Relaxed crystal structures

NaBiCu2O4 (P4/nmm), relaxed in r2SCAN:
{"group": "P4/nmm", "origin": 2, "cell": {"a": 7.335, "c": 4.094}, "sites": [["Na", "2a", 0.75, 0.25, 0], ["Bi", "2c", 0.25, 0.25, 0.0706], ["Cu", "4e", 0, 0, 0.5], ["O", "8i", 0.25, 0.5043, 0.3434]]}

Cu3O4 (Pnnm), relaxed in r2SCAN:
{"group": "Pnnm", "cell": {"a": 3.614, "b": 8.656, "c": 5.053}, "sites": [["Cu", "2a", 0, 0, 0], ["Cu", "4g", 0.436, 0.2658, 0], ["O", "8h", 0.2058, 0.1344, 0.2407]]}

Bi2CuO4 (Pnnm), relaxed in r2SCAN:
{"group": "Pnnm", "cell": {"a": 3.978, "b": 9.47, "c": 5.603}, "sites": [["Bi", "4g", 0.1707, 0.3296, 0], ["Cu", "2a", 0, 0, 0], ["O", "8h", 0.1193, 0.1434, 0.2324]]}

NaBiCu2O4 (Cmcm), relaxed in r2SCAN:
{"group": "Cmcm", "cell": {"a": 7.885, "b": 7.169, "c": 7.373}, "sites": [["Cu", "8d", 0.25, 0.25, 0], ["Bi", "4c", 0, 0.461, 0.25], ["Na", "4c", 0, -0.0058, 0.25], ["O", "8g", 0.258, 0.328, 0.25], ["O", "8f", 0, 0.2576, 0.0283]]}

NaBiCu2O4 (Fmm2), relaxed in r2SCAN:
{"group": "Fmm2", "cell": {"a": 7.68, "b": 7.782, "c": 6.85}, "sites": [["Na", "4a", 0, 0, 0], ["Bi", "4a", 0, 0, 0.4756], ["Cu", "8b", 0.25, 0.25, 0.2773], ["O", "8c", 0, 0.2477, 0.3079], ["O", "8d", 0.2321, 0, 0.2842]]}

NaBiCu2O4 (P4/nmm), relaxed in r2SCAN:
{"group": "P4/nmm", "origin": 2, "cell": {"a": 5.471, "c": 6.688}, "sites": [["Na", "2c", 0.25, 0.25, 0.038], ["Bi", "2c", 0.25, 0.25, 0.5618], ["Cu", "4f", 0.75, 0.25, 0.2263], ["O", "8j", 0.0094, 0.0094, 0.7523]]}

Bi2CuO4 (C2/c), relaxed in r2SCAN:
{"group": "C2/c", "cell": {"a": 9.387, "b": 8.296, "c": 5.847, "beta": 108.24}, "sites": [["Cu", "4a", 0, 0, 0], ["Bi", "8f", 0.3171, 0.1597, 0.7835], ["O", "8f", 0.1908, 0.1072, 0.0593], ["O", "8f", 0.1083, 0.7956, 0.016]]}

Bi2CuO4 (P21/c), relaxed in r2SCAN:
{"group": "P2_1/c", "cell": {"a": 3.442, "b": 11.562, "c": 5.297, "beta": 99.89}, "sites": [["Cu", "2d", 0.5, 0, 0.5], ["Bi", "4e", 0.2354, 0.1372, 0.9483], ["O", "4e", 0.6376, 0.1473, 0.6691], ["O", "4e", -0.2253, 0.0355, 0.2052]]}
